Relaxed surfaces of AcBaSiNO3 (Pnma)

Miller indices refer to the conventional cell with roughly a = 7.5 Å, b = 5.7 Å, c = 10.1 Å. A slab's termination, or an adsorbate's site, needn't be the most stable one. Unless it was free, the lattice is the bulk crystal's, which may come from another functional.

A (101) slab (8 Ac, 8 Ba, 8 N, 24 O and 8 Si atoms), relaxed in r2SCAN with the first 24 atoms held:
56
Lattice="5.7235 0 0 0 12.5696 0 0 0 27.2357" pbc="T T F"
O 2.954 8.886 11.364
O 5.631 8.886 11.364
Si 4.293 7.909 11.511
Ac 4.293 4.719 11.827
Ac 1.431 10.952 11.757
N 4.293 2.038 12.038
Ba 1.431 2.237 12.19
Si 4.293 0.396 12.424
N 4.293 7.067 12.972
Ba 1.431 7.154 13.207
O 2.954 12.543 13.318
O 5.631 12.543 13.318
O 0.093 4.5 13.918
O 2.769 4.5 13.918
Ba 4.293 9.889 14.029
N 1.431 9.976 14.264
Si 1.431 4.078 14.812
Ba 4.293 2.236 15.046
N 1.431 2.436 15.197
Ac 1.431 12.324 15.409
Ac 4.293 6.091 15.479
Si 1.431 9.134 15.725
O 0.093 8.157 15.872
O 2.769 8.157 15.872
Ba 4.293 5.352 8.063
O 0.032 0.11 8.157
O 2.83 0.11 8.157
N 1.431 5.836 8.322
Ba 4.293 10.622 8.769
Si 1.431 12.204 8.855
N 1.431 10.494 9.162
Ac 4.293 1.576 9.483
Si 1.431 4.753 9.622
Ac 1.431 7.947 9.573
O 0.049 3.818 9.732
O 2.813 3.818 9.732
O 4.293 7.019 10.084
O 1.431 0.477 10.327
O 1.431 5.614 11.077
O 4.293 11.964 11.098
O 1.431 5.079 16.137
O 4.293 11.429 16.159
O 4.293 3.996 16.908
O 1.431 10.024 17.152
O 2.91 0.655 17.504
O 5.675 0.655 17.504
Si 4.293 12.29 17.614
Ac 4.293 9.096 17.663
Ac 1.431 2.898 17.752
N 4.293 6.549 18.074
Si 4.293 4.839 18.381
Ba 1.431 6.421 18.467
N 4.293 11.207 18.914
O 2.893 4.364 19.078
O 5.692 4.364 19.078
Ba 1.431 11.691 19.173

A (001) slab (8 Ac, 8 Ba, 8 N, 24 O and 8 Si atoms), relaxed in r2SCAN with the first 28 atoms held:
56
Lattice="5.7235 0 0 0 7.4986 0 0 0 34.8988" pbc="T T F"
Ac 1.431 3.706 12.944
O 2.954 5.907 13.29
O 5.631 5.907 13.29
Ba 4.293 1.146 14.075
N 1.431 1.386 14.145
O 4.293 3.785 14.142
Si 4.293 5.442 14.162
Si 1.431 2.057 15.692
O 1.431 3.714 15.713
N 4.293 6.112 15.71
Ba 1.431 6.353 15.78
O 0.093 1.591 16.565
O 2.769 1.591 16.565
Ac 4.293 3.793 16.911
Ac 4.293 0.044 17.988
O 0.093 5.341 18.334
O 2.769 5.341 18.334
Ba 1.431 2.603 19.119
N 4.293 2.363 19.189
Si 1.431 5.806 19.206
O 1.431 7.463 19.186
Si 4.293 1.693 20.736
O 4.293 0.036 20.757
Ba 4.293 4.895 20.824
N 1.431 5.136 20.754
O 2.954 2.158 21.609
O 5.631 2.158 21.609
Ac 1.431 7.455 21.955
Ac 4.293 7.321 8.13
O 0.072 5.445 8.336
O 2.79 5.445 8.336
N 4.293 2.083 9.006
Ba 1.431 2.759 9.016
O 1.431 0.065 9.142
Si 1.431 5.891 9.138
Si 4.293 1.61 10.614
Ba 4.293 4.766 10.659
N 1.431 5.159 10.681
O 4.293 7.44 10.706
O 2.965 2.145 11.47
O 5.62 2.145 11.47
Ac 1.431 7.445 11.878
Ac 1.431 3.696 23.021
O 2.965 5.894 23.429
O 5.62 5.894 23.429
Ba 4.293 1.016 24.24
N 1.431 1.41 24.218
O 4.293 3.691 24.193
Si 4.293 5.36 24.284
Si 1.431 2.142 25.761
O 1.431 3.814 25.757
N 4.293 5.832 25.893
Ba 1.431 6.509 25.883
O 0.072 1.695 26.562
O 2.79 1.695 26.562
Ac 4.293 3.572 26.769

A (010) slab (8 Ac, 8 Ba, 8 N, 24 O and 8 Si atoms), relaxed in r2SCAN with the first 24 atoms held:
56
Lattice="7.4986 0 0 0 10.0879 0 0 0 27.0616" pbc="T T F"
O 0.036 0.785 12.1
Si 1.693 0.765 12.1
Ba 4.895 0.852 12.1
Ba 1.146 4.192 12.1
O 3.785 4.259 12.1
Si 5.442 4.279 12.1
N 6.112 5.826 12.1
Ac 3.793 7.027 12.1
Ac 0.044 8.104 12.1
N 2.363 9.306 12.1
O 2.158 1.637 13.438
O 5.907 3.406 13.438
O 1.591 6.681 13.623
O 5.341 8.45 13.623
N 5.136 0.782 14.962
Ac 7.455 1.983 14.962
Ac 3.706 3.06 14.962
N 1.386 4.262 14.962
Si 2.057 5.809 14.962
O 3.714 5.829 14.962
Ba 6.353 5.896 14.962
Ba 2.603 9.236 14.962
Si 5.806 9.323 14.962
O 7.463 9.303 14.962
O 1.341 6.656 8.08
O 5.09 8.476 8.08
Ba 6.279 6.382 8.864
Ba 2.53 8.75 8.864
N 5.104 0.98 9.241
N 1.355 4.064 9.241
O 3.646 5.626 9.208
Si 1.96 5.66 9.196
Si 5.709 9.471 9.196
O 7.395 9.506 9.208
Ac 7.442 1.948 9.504
Ac 3.692 3.096 9.504
O 1.631 6.507 10.644
O 5.38 8.625 10.644
O 2.146 1.67 10.782
O 5.895 3.374 10.782
O 1.603 6.714 16.279
O 5.353 8.418 16.279
O 2.118 1.463 16.417
O 5.868 3.581 16.417
Ac 3.806 6.992 17.558
Ac 0.057 8.14 17.558
N 6.144 6.024 17.821
N 2.395 9.108 17.821
O 0.104 0.582 17.853
Si 1.789 0.617 17.865
Si 5.539 4.427 17.865
O 3.853 4.462 17.853
Ba 4.968 1.338 18.197
Ba 1.219 3.706 18.197
O 2.408 1.612 18.981
O 6.157 3.432 18.981

A (111) slab (12 Ac, 12 Ba, 12 N, 36 O and 12 Si atoms), relaxed in r2SCAN with the first 30 atoms held:
84
Lattice="9.4333 0 0 3.4726 11.0664 0 0 0 28.3475" pbc="T T F"
Ba 8.232 1.894 12.047
Ba 8.147 11.043 12.153
Ac 4.375 9.715 12.346
O 11.134 10.082 12.374
O 9.848 4.407 12.688
O 7.349 5.276 12.834
Ba 11.127 7.064 12.854
O 0.896 1.174 13.479
N 3.707 4.942 13.582
O 4.681 7.534 13.721
Si 8.667 4.881 13.759
O 3.395 1.859 14.034
Ac 7.356 7.798 13.976
Si 10.692 10.324 13.96
N 6.219 10.231 14.122
N 6.687 0.835 14.225
O 9.51 9.207 14.314
Si 2.214 0.743 14.388
Ac 5.55 3.268 14.371
O 8.225 3.532 14.627
Si 4.239 6.185 14.589
N 9.199 6.125 14.765
O 12.009 9.892 14.868
Ba 1.779 4.003 15.494
O 5.557 5.79 15.514
O 3.057 6.659 15.66
O 1.772 0.985 15.973
Ac 8.53 1.351 16.002
Ba 4.759 0.024 16.195
Ba 4.674 9.172 16.3
O 1.798 0.925 8.145
Ba 2.419 3.945 8.152
O 3.631 6.269 8.407
Ac 4.135 0.509 8.592
Ba 5.205 8.233 8.585
O 10.542 7.062 9.031
O 4.437 2.921 9.238
Si 2.603 6.734 9.609
N 7.104 6.829 9.645
O 8.098 9.446 9.557
Si 1.193 1.182 9.674
N 6.117 0.92 9.975
N 10.274 2.816 9.975
Ac 10.773 9.625 9.97
O 6.953 3.649 10.143
O 0.069 0.067 10.161
Si 5.746 2.562 10.225
Ac 8.887 5.197 10.271
O 2.383 5.361 10.545
N 3.28 8.022 10.499
Si 7.683 8.13 10.509
O 2.595 0.755 10.591
Ba 5.24 5.679 11.232
O 9.005 7.853 11.476
O 6.524 8.695 11.556
O 5.151 2.762 11.787
Ac 2.526 3.19 11.894
Ac 10.38 7.877 16.453
O 7.755 8.305 16.56
O 6.382 2.371 16.792
O 3.901 3.214 16.871
Ba 7.666 5.387 17.116
Si 5.223 2.936 17.839
N 9.626 3.044 17.848
O 10.523 5.705 17.803
O 10.311 10.311 17.756
Ac 4.019 5.869 18.077
Si 7.16 8.504 18.123
O 5.953 7.418 18.204
O 12.837 10.999 18.186
Ac 2.133 1.442 18.377
N 2.632 8.251 18.372
N 6.789 10.147 18.373
N 5.802 4.237 18.702
Si 10.303 4.333 18.739
Si 11.713 9.884 18.673
O 4.808 1.621 18.791
O 8.469 8.145 19.109
O 2.364 4.004 19.317
Ba 7.701 2.833 19.763
Ac 8.77 10.557 19.755
O 9.275 4.797 19.941
Ba 10.487 7.121 20.195
O 11.108 10.142 20.202
